Relaxed point defects in AgAl2LiZn3MgO8 (P2)

Each is one defect in a periodic cell, named by the atoms that it adds and removes. Nearby atoms may have rearranged, and its site needn't be the most stable one. Unless it was free, the lattice is the bulk crystal's, which may come from another functional.

One O vacancy (Ag5Al10Li5Mg5O39Zn15, charge +2), loosely relaxed in r2SCAN:
79
Lattice="0.0019 -8.4773 -4.6786 4.6813 0 -9.3509 9.3529 0 4.6911" pbc="T T T"
Zn 4.696 -6.269 -11.732
O 6.306 -7.22 -10.969
O 5.744 -3.283 -10.411
Zn 7.063 -6.271 -9.351
Al 4.69 -4.265 -9.383
Mg 7.013 -2.211 -9.373
Ag 9.337 -8.475 -9.27
Al 9.373 -4.207 -9.306
O 3.615 -3.305 -8.354
O 5.744 -5.23 -8.331
O 10.41 -5.208 -8.284
O 8.292 -3.252 -8.302
O 3.354 -7.381 -8.022
O 6.011 -1.217 -8
O 12.699 -7.365 -7.95
O 7.925 -7.319 -7.93
Zn 4.713 -6.317 -7.053
Al 2.372 -8.467 -7.033
Zn 9.362 -6.295 -6.994
Li 7.026 -4.268 -7.008
Li 11.7 -4.263 -6.988
Zn 4.604 -2.309 -7.011
Zn 9.367 -2.244 -6.99
Al 6.784 -0.306 -6.786
O 10.74 -7.355 -6.055
O 1.37 -7.332 -6.114
O 5.98 -7.406 -5.985
O 7.962 -1.231 -5.972
O 3.329 -1.127 -6.037
O 3.663 -5.238 -5.729
O 8.302 -5.209 -5.718
O 13.01 -5.249 -5.738
O 5.723 -3.27 -5.693
O 10.408 -3.278 -5.702
Zn 2.143 -6.044 -4.952
Ag 4.799 -0.001 -4.786
Zn 7.036 -6.318 -4.713
Zn 11.707 -6.311 -4.681
Al 9.364 -4.259 -4.663
Al 4.677 -4.247 -4.659
Mg 2.355 -2.181 -4.67
Mg 11.691 -2.195 -4.682
Mg 7.015 -2.276 -4.576
Ag 4.46 -8.304 -4.468
O 1.052 -5.175 -3.665
O 5.736 -5.235 -3.635
O 10.42 -5.235 -3.628
O 3.642 -3.26 -3.621
O 8.334 -3.3 -3.587
O 7.945 -7.346 -3.295
O 1.435 -1.162 -3.272
O 10.781 -1.162 -3.281
O 6.042 -1.119 -3.307
Zn 9.304 -6.271 -2.375
Li 11.66 -4.209 -2.428
Al 6.997 -8.472 -2.328
Li 2.339 -4.248 -2.346
Li 7.108 -4.184 -2.276
Zn 4.659 -2.166 -2.305
Zn 9.368 -2.169 -2.315
Al 6.983 -0.001 -2.302
Al 11.709 -0.009 -2.322
Zn 4.957 -6.067 -2.134
O 7.944 -1.145 -1.367
O 6.082 -7.354 -1.302
O 3.318 -1.042 -1.281
O 3.667 -5.189 -1.046
O 8.307 -5.208 -1.032
O 10.427 -3.264 -1.025
O 5.719 -3.232 -1.014
Al 9.317 -4.184 0.001
Mg 6.978 -2.126 0.036
Ag 9.371 -0.056 0.024
Zn 7.062 -6.271 0.074
O 8.271 -3.228 1.042
O 5.94 -1.031 1.366
Zn 9.36 -2.198 2.346
O 7.923 -1.174 3.263
Ag 9.325 -0.021 4.616

One Ag vacancy (Ag4Al10Li5Mg5O40Zn15, charge -1), relaxed in r2SCAN:
79
Lattice="0.0019 -8.4773 -4.6786 4.6813 0 -9.3509 9.3529 0 4.6911" pbc="T T T"
Zn 4.666 -6.345 -11.745
O 6.069 -7.33 -10.728
O 8.317 -5.199 -10.393
O 5.732 -3.27 -10.388
Zn 7.022 -6.284 -9.356
Al 4.677 -4.251 -9.364
Mg 6.971 -2.14 -9.345
O 5.725 -5.216 -8.303
O 10.421 -5.203 -8.305
O 3.623 -3.282 -8.325
O 8.304 -3.238 -8.324
O 12.7 -7.398 -8.012
O 3.277 -7.349 -7.951
O 7.983 -7.332 -7.966
O 6.027 -1.093 -8.013
Zn 4.691 -2.145 -7.074
Al 2.3 -8.476 -6.981
Al 7.02 -8.469 -7.013
Zn 4.663 -6.286 -7.008
Zn 9.375 -6.279 -7.015
Li 11.714 -4.252 -7.001
Li 7.01 -4.242 -7.019
Zn 9.36 -2.18 -7.001
Al 6.98 -0.001 -7.045
O 6.064 -7.329 -6.057
O 10.755 -7.344 -6.068
O 3.277 -1.152 -6.058
O 7.939 -1.133 -6.062
O 1.328 -7.398 -6.01
O 3.607 -5.227 -5.714
O 8.318 -5.196 -5.725
O 12.992 -5.235 -5.722
O 5.71 -3.255 -5.722
O 10.42 -3.242 -5.687
Ag 9.366 -8.476 -4.66
Zn 2.278 -6.347 -4.687
Zn 7.023 -6.276 -4.671
Zn 11.694 -6.293 -4.662
Al 4.663 -4.241 -4.689
Al 9.367 -4.234 -4.661
Mg 2.336 -2.182 -4.677
Mg 7.003 -2.184 -4.684
Mg 11.743 -2.136 -4.668
Ag 4.661 -0.002 -4.689
Ag 9.36 -0.032 -4.689
O 1.05 -5.2 -3.624
O 5.722 -5.196 -3.635
O 10.392 -5.224 -3.609
O 3.629 -3.257 -3.644
O 8.301 -3.253 -3.643
O 3.296 -7.332 -3.29
O 7.969 -7.32 -3.291
O 1.397 -1.146 -3.302
O 6.073 -1.131 -3.3
O 10.742 -1.142 -3.287
Al 11.726 0.001 -2.358
Al 7.051 -8.465 -2.295
Zn 4.675 -6.286 -2.34
Zn 9.367 -6.333 -2.269
Li 2.323 -4.256 -2.337
Li 7.022 -4.266 -2.321
Li 11.687 -4.259 -2.323
Zn 4.672 -2.187 -2.337
Zn 9.356 -2.193 -2.33
O 6.059 -7.317 -1.377
O 3.284 -1.142 -1.377
O 7.958 -1.133 -1.369
O 8.302 -5.185 -1.036
O 10.398 -3.254 -1.019
O 5.732 -3.242 -1.024
Zn 7.07 -6.333 0.024
Al 4.682 -4.228 0.007
Al 9.352 -4.231 0.026
Mg 7.02 -2.169 0.023
Ag 4.674 -0.028 0.01
O 8.31 -3.238 1.057
O 6.086 -1.119 1.404
Zn 9.334 -2.133 2.405
O 7.998 -1.084 3.35

One Mg vacancy (Ag5Al10Li5Mg4O40Zn15, charge -2), loosely relaxed in r2SCAN:
79
Lattice="0.0019 -8.4773 -4.6786 4.6813 0 -9.3509 9.3529 0 4.6911" pbc="T T T"
Al 6.994 -8.462 -11.69
Zn 4.664 -6.336 -11.689
O 6.014 -7.383 -10.696
O 8.321 -5.226 -10.351
O 5.728 -3.282 -10.365
Ag 9.35 -8.451 -9.392
Zn 6.993 -6.308 -9.377
Al 4.675 -4.27 -9.356
Al 9.356 -4.222 -9.334
O 5.737 -5.216 -8.3
O 10.394 -5.186 -8.278
O 3.627 -3.291 -8.336
O 8.304 -3.237 -8.311
O 3.322 -7.324 -7.95
O 7.975 -7.324 -7.972
O 12.591 -7.274 -8.011
O 6.101 -1.121 -8.023
Al 7.026 -8.455 -7.011
Al 11.677 -8.456 -7.047
Zn 4.685 -6.275 -7
Zn 9.363 -6.291 -7.004
Li 7.01 -4.259 -7.004
Li 11.711 -4.276 -7.008
Zn 4.7 -2.209 -7.045
Zn 9.362 -2.175 -7.006
Al 2.351 -8.422 -6.95
Li 2.364 -4.171 -6.903
O 3.419 -1.035 -6.29
O 10.713 -7.346 -6.057
O 7.951 -1.132 -6.064
O 6.08 -7.327 -6.049
O 1.442 -7.226 -5.996
O 12.6 -1.137 -5.989
O 3.681 -5.198 -5.706
O 8.306 -5.2 -5.743
O 12.975 -5.237 -5.707
O 5.751 -3.263 -5.715
O 10.403 -3.255 -5.707
Zn 7.084 -6.327 -4.654
Zn 11.687 -6.337 -4.658
Al 9.35 -4.241 -4.68
Mg 7.006 -2.163 -4.679
Ag 4.698 -8.43 -4.614
Zn 2.365 -6.178 -4.625
Al 4.699 -4.215 -4.641
Mg 11.682 -2.194 -4.633
Ag 4.515 -0.346 -4.617
O 5.806 -5.228 -3.654
O 10.39 -5.233 -3.663
O 8.295 -3.245 -3.674
O 1.008 -5.206 -3.599
O 3.738 -3.421 -3.453
O 8.045 -7.384 -3.307
O 3.284 -7.295 -3.252
O 6.091 -1.12 -3.28
O 10.703 -1.108 -3.327
O 1.254 -1.008 -3.036
Zn 4.682 -6.201 -2.36
Li 2.308 -4.141 -2.432
Al 7.05 -8.469 -2.336
Zn 9.373 -6.273 -2.322
Li 7.036 -4.242 -2.342
Zn 4.649 -2.193 -2.334
Zn 9.39 -2.223 -2.318
O 6.055 -7.318 -1.429
O 7.953 -1.127 -1.386
O 3.331 -1.081 -1.324
O 10.325 -3.409 -1.176
O 8.27 -5.218 -1.043
O 5.743 -3.245 -0.994
Ag 9.356 -8.412 -0.01
Zn 6.973 -6.254 -0.028
Al 9.362 -4.232 -0.009
Mg 2.341 -2.175 -0.029
Mg 7.039 -2.176 0.013
Ag 9.513 -0.374 -0.03
O 8.29 -3.281 1.052
O 6.092 -1.14 1.39
Zn 9.329 -2.208 2.375

One Mg vacancy (Ag5Al10Li5Mg4O40Zn15, charge -1, atomic moments summing to 0.9 μB), relaxed in r2SCAN:
79
Lattice="0.0019 -8.4773 -4.6786 4.6813 0 -9.3509 9.3529 0 4.6911" pbc="T T T"
Al 6.992 -8.471 -11.683
Zn 4.67 -6.318 -11.689
O 5.983 -7.422 -10.668
O 8.313 -5.231 -10.357
O 5.724 -3.274 -10.372
Ag 9.37 -8.433 -9.401
Zn 6.99 -6.302 -9.377
Al 4.67 -4.262 -9.355
Mg 7.019 -2.182 -9.366
Al 9.351 -4.237 -9.331
O 5.731 -5.214 -8.304
O 10.397 -5.196 -8.273
O 3.626 -3.276 -8.331
O 8.305 -3.244 -8.309
O 3.362 -7.378 -8
O 7.981 -7.319 -7.978
O 12.581 -7.262 -7.985
O 6.088 -1.118 -8.018
Al 2.375 -8.415 -6.954
Al 7.022 -8.428 -7.011
Al 11.663 -8.445 -7.04
Zn 4.677 -6.271 -7.008
Zn 9.367 -6.293 -6.995
Li 7.01 -4.259 -7.002
Li 11.71 -4.265 -7.009
Zn 4.69 -2.205 -7.049
Zn 9.36 -2.183 -7.005
Li 2.358 -4.151 -6.896
O 3.419 -1.005 -6.255
O 7.956 -1.13 -6.054
O 10.673 -7.401 -6.003
O 6.067 -7.321 -6.043
O 1.454 -7.229 -6.017
O 3.676 -5.197 -5.713
O 8.31 -5.206 -5.734
O 12.971 -5.236 -5.705
O 10.404 -3.253 -5.703
O 5.743 -3.242 -5.711
Zn 7.075 -6.318 -4.655
Zn 11.69 -6.333 -4.657
Al 9.357 -4.246 -4.676
Mg 7.023 -2.173 -4.672
Ag 4.572 -0.399 -4.654
Ag 4.675 -8.425 -4.617
Zn 2.365 -6.183 -4.629
Al 4.696 -4.212 -4.647
Mg 11.685 -2.187 -4.642
O 5.798 -5.23 -3.655
O 10.399 -5.24 -3.656
O 8.296 -3.255 -3.665
O 1.011 -5.201 -3.603
O 3.734 -3.392 -3.472
O 8.078 -7.437 -3.351
O 6.081 -1.099 -3.275
O 10.713 -1.108 -3.321
O 3.267 -7.293 -3.24
Zn 4.679 -6.207 -2.359
Li 2.315 -4.137 -2.438
Zn 9.373 -6.275 -2.325
Li 7.034 -4.257 -2.341
Zn 4.651 -2.215 -2.311
Zn 9.385 -2.228 -2.344
O 6.079 -7.307 -1.447
O 7.964 -1.09 -1.379
O 3.316 -1.099 -1.334
O 10.326 -3.358 -1.158
O 8.285 -5.222 -1.046
O 5.742 -3.262 -0.998
Ag 9.354 -8.385 -0.001
Zn 6.981 -6.252 -0.027
Al 9.366 -4.221 -0.012
Mg 7.018 -2.184 0.005
Ag 9.464 -0.428 0.011
O 8.299 -3.255 1.043
O 6.084 -1.14 1.381
O 10.615 -0.983 1.618
Al 7.048 -0.003 2.334
Zn 9.34 -2.207 2.385
O 7.936 -1.131 3.355

One Zn vacancy (Ag5Al10Li5Mg5O40Zn14, charge -1, atomic moments summing to 0.9 μB), loosely relaxed in r2SCAN:
79
Lattice="0.0019 -8.4773 -4.6786 4.6813 0 -9.3509 9.3529 0 4.6911" pbc="T T T"
O 6.273 -7.484 -10.609
O 5.71 -3.258 -10.356
Ag 4.658 -8.07 -9.466
Zn 7.049 -6.273 -9.351
Al 4.644 -4.246 -9.338
Mg 6.997 -2.192 -9.348
O 5.738 -5.206 -8.3
O 10.401 -5.182 -8.3
O 8.309 -3.261 -8.335
O 3.666 -3.209 -8.255
O 12.449 -7.496 -8.074
O 3.265 -7.395 -7.972
O 8.02 -7.332 -7.954
O 6.047 -1.074 -8.032
Al 7.007 -8.454 -7.043
Zn 4.677 -6.283 -7.036
Zn 9.378 -6.269 -7.004
Li 11.812 -4.362 -6.998
Li 7.018 -4.244 -7.013
Zn 9.411 -2.257 -7.023
Zn 4.689 -2.116 -6.995
Al 7.081 -0.033 -7.042
O 1.408 -7.4 -6.054
O 6.06 -7.323 -6.068
O 8.015 -1.22 -6.117
O 10.686 -7.375 -6.019
O 3.293 -1.1 -5.977
O 3.66 -5.208 -5.757
O 8.313 -5.203 -5.718
O 5.748 -3.237 -5.731
O 10.407 -3.246 -5.656
O 12.841 -5.106 -5.593
Zn 2.376 -6.259 -4.654
Zn 7.029 -6.294 -4.677
Zn 11.661 -6.262 -4.687
Al 4.702 -4.228 -4.706
Al 9.341 -4.227 -4.651
Mg 2.33 -2.237 -4.669
Mg 7.003 -2.136 -4.698
Ag 9.361 -0.091 -4.671
Mg 11.729 -2.183 -4.638
O 5.736 -5.21 -3.651
O 1.196 -5.128 -3.709
O 3.678 -3.244 -3.67
O 10.363 -5.208 -3.583
O 8.241 -3.268 -3.643
O 6.018 -1.046 -3.369
O 3.355 -7.379 -3.337
O 7.977 -7.336 -3.279
O 1.382 -1.192 -3.291
O 10.701 -1.23 -3.238
Zn 4.668 -6.275 -2.363
Zn 4.709 -2.186 -2.379
Al 7.033 -8.473 -2.301
Zn 9.351 -6.285 -2.308
Li 2.22 -4.358 -2.31
Li 7.01 -4.273 -2.341
Li 11.691 -4.223 -2.327
Zn 9.291 -2.238 -2.32
Al 2.336 -0.071 -2.338
Al 11.63 -0.057 -2.292
O 6.022 -7.34 -1.4
O 3.297 -1.18 -1.375
O 7.904 -1.141 -1.39
O 3.641 -5.198 -1.065
O 5.739 -3.254 -1.05
O 8.302 -5.219 -1.018
O 10.368 -3.247 -1.042
Zn 6.976 -6.294 0.012
Al 9.385 -4.269 0.046
Al 4.679 -4.229 -0.019
Mg 7.032 -2.21 0.01
Ag 4.732 -0.088 -0.014
Ag 9.327 -0.089 0.03
Ag 9.367 -8.051 0.116
O 8.313 -3.265 1.049
O 6.127 -1.165 1.408
Zn 9.32 -2.224 2.392
O 8.02 -1.063 3.385

One Al vacancy (Ag5Al9Li5Mg5O40Zn15, charge -3), loosely relaxed in r2SCAN:
79
Lattice="0.0019 -8.4773 -4.6786 4.6813 0 -9.3509 9.3529 0 4.6911" pbc="T T T"
Zn 4.73 -6.283 -11.655
O 6.085 -7.011 -10.578
O 5.747 -3.342 -10.491
Ag 4.797 -8.442 -9.679
Zn 11.737 -6.405 -9.319
Al 4.679 -4.158 -9.32
Zn 7.046 -6.115 -9.249
Ag 5.173 -0.105 -9.013
O 8.459 -3.26 -8.426
O 10.509 -5.213 -8.307
O 3.478 -3.312 -8.314
O 5.728 -5.045 -8.195
O 5.926 -1.829 -8.052
O 12.734 -7.409 -7.967
O 3.324 -7.341 -7.986
O 8.039 -7.277 -7.931
Zn 9.464 -2.214 -7.08
Al 2.346 -8.46 -7.032
Al 11.691 -8.468 -7.006
Al 7.012 -8.417 -7.042
Zn 4.674 -6.232 -7.024
Zn 9.384 -6.195 -6.992
Li 11.748 -4.238 -6.978
Li 6.967 -3.726 -7.02
Zn 4.546 -2.296 -6.906
O 1.317 -7.361 -6.093
O 6.047 -7.313 -6.066
O 10.777 -7.278 -6.064
O 8.085 -1.732 -5.957
O 3.163 -1.171 -5.982
O 3.566 -5.174 -5.749
O 8.313 -5.154 -5.714
O 12.984 -5.141 -5.703
O 10.517 -3.31 -5.698
O 5.609 -3.276 -5.546
Ag 8.852 -0.052 -4.949
Ag 9.376 -8.408 -4.684
Zn 2.287 -6.31 -4.671
Zn 6.988 -6.229 -4.708
Zn 11.748 -6.234 -4.654
Al 9.358 -4.174 -4.676
Mg 11.692 -2.11 -4.669
Ag 4.587 -8.444 -4.586
Al 4.596 -4.314 -4.589
Mg 6.953 -2.254 -4.582
Mg 2.283 -2.242 -4.618
O 0.991 -5.18 -3.682
O 5.729 -5.222 -3.577
O 10.373 -5.218 -3.63
O 3.552 -3.318 -3.564
O 8.299 -3.326 -3.527
O 3.326 -7.174 -3.388
O 7.937 -7.308 -3.301
O 1.37 -1.112 -3.309
O 6.031 -1.087 -3.284
O 10.707 -1.042 -3.341
Zn 9.329 -6.277 -2.351
Li 11.641 -4.261 -2.351
Zn 4.682 -2.198 -2.358
Zn 9.372 -2.121 -2.388
Al 7.044 -8.471 -2.308
Zn 4.633 -6.404 -2.304
Li 2.309 -4.444 -2.32
Li 7.026 -4.315 -2.328
O 3.297 -1.145 -1.426
O 7.98 -1.068 -1.405
O 6.046 -7.417 -1.308
O 5.828 -3.247 -1.091
O 3.726 -5.192 -1.03
O 8.272 -5.239 -1.034
O 10.351 -3.24 -1.044
Mg 2.408 -2.286 -0.081
Al 4.814 -4.252 -0.046
Al 9.305 -4.229 -0.017
Mg 7.057 -2.129 -0.047
O 8.299 -3.21 1.016
O 6.159 -1.123 1.345
Zn 9.35 -2.171 2.386
O 8.029 -1.072 3.351

One Al vacancy (Ag5Al9Li5Mg5O40Zn15, charge -2, atomic moments summing to 0.9 μB), loosely relaxed in r2SCAN:
79
Lattice="0.0019 -8.4773 -4.6786 4.6813 0 -9.3509 9.3529 0 4.6911" pbc="T T T"
Zn 4.712 -6.266 -11.693
O 6.094 -7.04 -10.661
O 5.742 -3.311 -10.452
Ag 4.808 -8.37 -9.592
Zn 7.054 -6.159 -9.292
Al 4.674 -4.192 -9.336
Ag 5.042 -0.175 -9.08
O 8.442 -3.268 -8.408
O 10.492 -5.216 -8.308
O 3.519 -3.301 -8.318
O 5.729 -5.096 -8.233
O 3.33 -7.351 -7.993
O 12.726 -7.394 -7.984
O 8.015 -7.303 -7.954
O 5.986 -1.732 -7.987
Zn 9.448 -2.23 -7.065
Al 2.352 -8.463 -7.023
Al 11.694 -8.461 -7.018
Al 7.005 -8.43 -7.035
Zn 4.679 -6.239 -7.014
Zn 9.365 -6.22 -7.01
Li 11.734 -4.243 -6.985
Li 6.969 -3.795 -7.03
Zn 4.564 -2.285 -6.912
O 1.329 -7.37 -6.074
O 10.765 -7.287 -6.073
O 6.031 -7.336 -6.046
O 8.04 -1.642 -6.001
O 3.203 -1.14 -6.003
O 3.567 -5.207 -5.728
O 8.318 -5.175 -5.711
O 12.978 -5.165 -5.713
O 10.493 -3.298 -5.691
O 5.617 -3.294 -5.57
Ag 8.999 -0.101 -4.916
Ag 9.378 -8.425 -4.679
Zn 2.272 -6.32 -4.651
Zn 11.726 -6.257 -4.662
Zn 6.996 -6.241 -4.7
Al 9.363 -4.202 -4.668
Mg 11.695 -2.124 -4.667
Al 4.598 -4.313 -4.595
Mg 2.304 -2.213 -4.64
Mg 6.947 -2.246 -4.608
Ag 4.589 -8.406 -4.535
O 1.001 -5.163 -3.68
O 5.713 -5.241 -3.58
O 10.389 -5.22 -3.62
O 3.562 -3.3 -3.575
O 8.299 -3.305 -3.564
O 7.949 -7.31 -3.295
O 3.271 -7.212 -3.328
O 1.387 -1.12 -3.3
O 6.029 -1.091 -3.296
O 10.706 -1.047 -3.345
Zn 4.677 -2.19 -2.351
Zn 9.361 -2.127 -2.381
Al 7.046 -8.466 -2.307
Zn 4.625 -6.392 -2.301
Zn 9.345 -6.285 -2.338
Li 2.314 -4.376 -2.324
Li 7.022 -4.303 -2.334
Li 11.655 -4.265 -2.344
O 3.314 -1.119 -1.389
O 7.973 -1.079 -1.399
O 6.051 -7.398 -1.316
O 5.812 -3.242 -1.084
O 3.713 -5.188 -1.038
O 8.287 -5.219 -1.044
O 10.367 -3.224 -1.05
Mg 2.414 -2.262 -0.055
Zn 7.059 -6.366 0.018
Al 4.798 -4.25 -0.043
Al 9.317 -4.209 -0.022
Mg 7.047 -2.132 -0.034
O 8.301 -3.208 1.022
O 6.142 -1.123 1.363
Zn 9.354 -2.172 2.375
O 8.031 -1.069 3.359

One interstitial O atom (Ag5Al10Li5Mg5O41Zn15, charge -2), loosely relaxed in r2SCAN:
81
Lattice="0.0019 -8.4773 -4.6786 4.6813 0 -9.3509 9.3529 0 4.6911" pbc="T T T"
Zn 4.667 -6.289 -11.713
O 6.072 -7.326 -10.751
O 5.698 -3.199 -10.408
Ag 4.618 -8.451 -9.441
Ag 9.388 -8.447 -9.371
Zn 7.026 -6.249 -9.395
Al 4.672 -4.202 -9.386
Mg 7.027 -2.177 -9.364
O 10.384 -5.272 -8.334
O 5.744 -5.159 -8.339
O 3.608 -3.297 -8.299
O 8.272 -3.307 -8.319
O 12.674 -7.372 -7.977
O 3.352 -7.308 -7.951
O 7.931 -7.349 -8.026
O 6.089 -1.151 -7.965
Zn 9.304 -6.302 -7.061
Zn 4.696 -6.213 -7.036
Li 11.675 -4.317 -7.01
Li 7.018 -4.248 -7.032
Zn 4.688 -2.21 -7.041
Al 7.029 -0.02 -6.987
Zn 9.274 -2.251 -6.935
O 1.467 -7.325 -6.056
O 6.068 -7.289 -6.128
O 10.79 -7.277 -6.111
O 3.274 -1.177 -6.1
O 7.895 -1.173 -5.977
O 8.291 -5.203 -5.769
O 12.515 -1.108 -5.805
O 3.615 -5.187 -5.731
O 13 -5.236 -5.694
O 5.719 -3.273 -5.721
O 10.376 -3.328 -5.681
Ag 9.495 -8.249 -4.799
Zn 6.999 -6.277 -4.692
Al 9.328 -4.294 -4.658
Al 4.657 -4.225 -4.675
Mg 2.34 -2.184 -4.682
Ag 4.844 -8.44 -4.65
Zn 2.389 -6.313 -4.64
Zn 11.72 -6.284 -4.632
Mg 6.979 -2.222 -4.617
Mg 11.608 -2.239 -4.605
O 1.115 -5.234 -3.599
O 5.677 -5.189 -3.639
O 10.437 -5.193 -3.607
O 8.275 -3.328 -3.629
O 3.638 -3.242 -3.638
O 5.967 -1.105 -3.358
O 3.32 -7.378 -3.272
O 1.585 -1.169 -3.27
O 10.685 -1.177 -3.237
O 7.822 -6.963 -3.139
Li 2.337 -4.201 -2.353
Al 6.975 -0.018 -2.388
Al 11.69 -0.023 -2.364
Zn 4.736 -6.333 -2.329
Zn 9.4 -6.311 -2.315
Li 7.061 -4.366 -2.301
Li 11.671 -4.265 -2.297
Zn 4.703 -2.211 -2.288
Zn 9.306 -2.24 -2.279
Al 2.427 -0.008 -2.316
O 7.872 -1.218 -1.524
O 6.062 -7.421 -1.399
O 3.37 -1.102 -1.292
O 3.646 -5.182 -1.081
O 8.362 -5.257 -0.99
O 10.387 -3.288 -0.973
O 5.774 -3.238 -0.979
Zn 7.023 -6.356 -0.056
Ag 0.052 -0.05 -0.083
Al 4.698 -4.232 -0.001
Al 9.357 -4.289 0.077
Mg 7.121 -2.099 0.14
O 8.242 -3.495 1.143
O 8.299 -0.872 1.087
O 5.872 -1.186 1.512
Al 7.15 -0.074 2.222
Zn 9.279 -2.072 2.275

One interstitial O atom (Ag5Al10Li5Mg5O41Zn15, charge -1, atomic moments summing to 0.9 μB), loosely relaxed in r2SCAN:
81
Lattice="0.0019 -8.4773 -4.6786 4.6813 0 -9.3509 9.3529 0 4.6911" pbc="T T T"
Zn 4.675 -6.288 -11.706
O 6.071 -7.327 -10.745
O 5.704 -3.208 -10.413
Ag 9.423 -8.419 -9.411
Zn 7.032 -6.251 -9.392
Al 4.673 -4.208 -9.378
Mg 7.025 -2.172 -9.36
O 10.39 -5.258 -8.328
O 5.752 -5.159 -8.341
O 3.611 -3.296 -8.295
O 8.278 -3.296 -8.324
O 3.349 -7.293 -7.967
O 7.961 -7.339 -8.027
O 6.084 -1.146 -7.966
O 12.643 -7.348 -7.945
Al 6.998 -8.466 -7.062
Zn 9.321 -6.283 -7.057
Al 2.415 -8.459 -7.017
Zn 4.695 -6.204 -7.041
Li 2.327 -4.272 -6.987
Li 11.669 -4.312 -7.001
Li 7.019 -4.243 -7.037
Zn 4.686 -2.204 -7.033
Al 7.027 -0.016 -6.99
Zn 9.278 -2.247 -6.941
O 1.445 -7.327 -6.06
O 6.065 -7.285 -6.124
O 3.274 -1.165 -6.087
O 10.727 -7.328 -6.045
O 7.912 -1.156 -5.98
O 8.296 -5.21 -5.757
O 12.521 -1.13 -5.813
O 3.621 -5.191 -5.722
O 12.996 -5.224 -5.702
O 5.721 -3.27 -5.713
O 10.373 -3.316 -5.678
Ag 4.807 -8.465 -4.685
Ag 9.429 -8.354 -4.719
Zn 6.971 -6.245 -4.701
Al 9.328 -4.286 -4.655
Al 4.661 -4.226 -4.668
Mg 2.349 -2.196 -4.689
Ag 4.65 -0.002 -4.727
Zn 2.386 -6.317 -4.649
Zn 11.724 -6.266 -4.649
Mg 6.991 -2.214 -4.632
Mg 11.605 -2.24 -4.587
O 1.103 -5.242 -3.614
O 5.694 -5.185 -3.623
O 10.427 -5.204 -3.613
O 8.274 -3.319 -3.618
O 3.632 -3.244 -3.632
O 1.533 -1.086 -3.354
O 3.323 -7.381 -3.282
O 7.929 -7.085 -3.267
O 6.023 -1.128 -3.316
O 10.677 -1.156 -3.237
Li 2.345 -4.233 -2.355
Zn 4.719 -6.335 -2.332
Zn 9.396 -6.285 -2.304
Li 7.041 -4.331 -2.302
Zn 4.697 -2.208 -2.294
Zn 9.309 -2.24 -2.298
Al 11.676 -0.016 -2.34
O 7.956 -1.117 -1.457
O 6.123 -7.377 -1.448
O 3.325 -1.117 -1.342
O 3.654 -5.187 -1.081
O 8.338 -5.25 -1.018
O 10.374 -3.278 -0.978
O 5.774 -3.23 -0.986
Ag 0.026 -0.028 -0.056
Zn 7.022 -6.342 -0.033
Al 4.698 -4.229 -0.004
Al 9.35 -4.296 0.061
Mg 7.089 -2.132 0.122
O 8.234 -3.502 1.131
O 8.299 -0.973 1.141
O 5.879 -1.175 1.491
Al 7.137 -0.089 2.238
Zn 9.285 -2.154 2.331

One interstitial Ag atom (Ag6Al10Li5Mg5O40Zn15, charge +1), loosely relaxed in r2SCAN:
81
Lattice="0.0019 -8.4773 -4.6786 4.6813 0 -9.3509 9.3529 0 4.6911" pbc="T T T"
Al 7.01 -8.467 -11.703
Zn 4.83 -6.262 -11.726
O 6.085 -7.329 -10.726
O 5.709 -3.249 -10.409
Ag 9.326 -8.467 -9.36
Zn 7.005 -6.22 -9.37
Al 4.667 -4.228 -9.364
Ag 4.686 -8.464 -9.347
Ag 14.024 -8.438 -9.305
Al 9.37 -4.254 -9.339
Mg 7.015 -2.217 -9.334
O 10.372 -5.337 -8.332
O 5.742 -5.145 -8.298
O 8.326 -3.277 -8.295
O 3.617 -3.236 -8.344
O 7.918 -7.304 -8.003
O 6.066 -1.132 -7.991
O 3.355 -7.325 -7.899
O 12.635 -7.23 -7.93
Al 2.382 -8.466 -6.975
Al 6.98 -8.433 -7.032
Al 11.709 -8.432 -6.973
Zn 9.211 -6.295 -6.977
Zn 4.721 -6.218 -6.997
Li 11.694 -5.89 -7.002
Li 2.366 -4.211 -7.026
Li 7.013 -4.21 -6.984
Ag 11.715 -3.57 -7.009
Zn 4.688 -2.195 -7.017
Zn 9.287 -2.111 -7.032
O 10.777 -7.217 -6.051
O 3.308 -1.101 -6.069
O 1.39 -7.332 -6.049
O 6.067 -7.295 -6.038
O 7.92 -1.12 -6.038
O 13.022 -5.316 -5.675
O 3.638 -5.164 -5.734
O 8.297 -5.165 -5.681
O 5.73 -3.235 -5.702
O 10.247 -3.048 -5.513
Ag 4.667 -8.466 -4.692
Ag 9.391 -8.461 -4.691
Zn 2.373 -6.26 -4.705
Al 4.679 -4.209 -4.668
Mg 2.366 -2.154 -4.696
Zn 6.999 -6.258 -4.641
Al 9.295 -4.201 -4.583
Mg 6.996 -2.159 -4.642
Mg 11.695 -2.07 -4.584
Zn 11.701 -6.298 -4.503
O 1.078 -5.151 -3.67
O 5.716 -5.179 -3.612
O 10.395 -5.175 -3.596
O 3.624 -3.235 -3.641
O 8.237 -3.245 -3.555
O 3.278 -7.323 -3.306
O 7.987 -7.321 -3.296
O 1.451 -1.069 -3.33
O 6.038 -1.129 -3.266
O 10.731 -1.035 -3.253
Al 7.017 -8.46 -2.363
Zn 4.643 -6.257 -2.352
Li 2.358 -4.197 -2.359
Zn 9.366 -6.297 -2.328
Li 6.995 -4.23 -2.321
Zn 4.67 -2.21 -2.313
Zn 9.353 -2.146 -2.336
O 6.029 -7.34 -1.43
O 7.986 -1.042 -1.412
O 3.275 -1.168 -1.343
O 3.617 -5.165 -1.065
O 10.483 -3.229 -1.109
O 8.334 -5.181 -1.05
O 5.748 -3.265 -1.004
Zn 7.03 -6.305 -0.139
Al 9.432 -4.19 -0.078
Mg 7.022 -2.087 -0.092
O 8.488 -3.029 0.848
O 6.077 -1.132 1.362
Zn 9.444 -2.075 2.36
O 7.963 -1.093 3.316
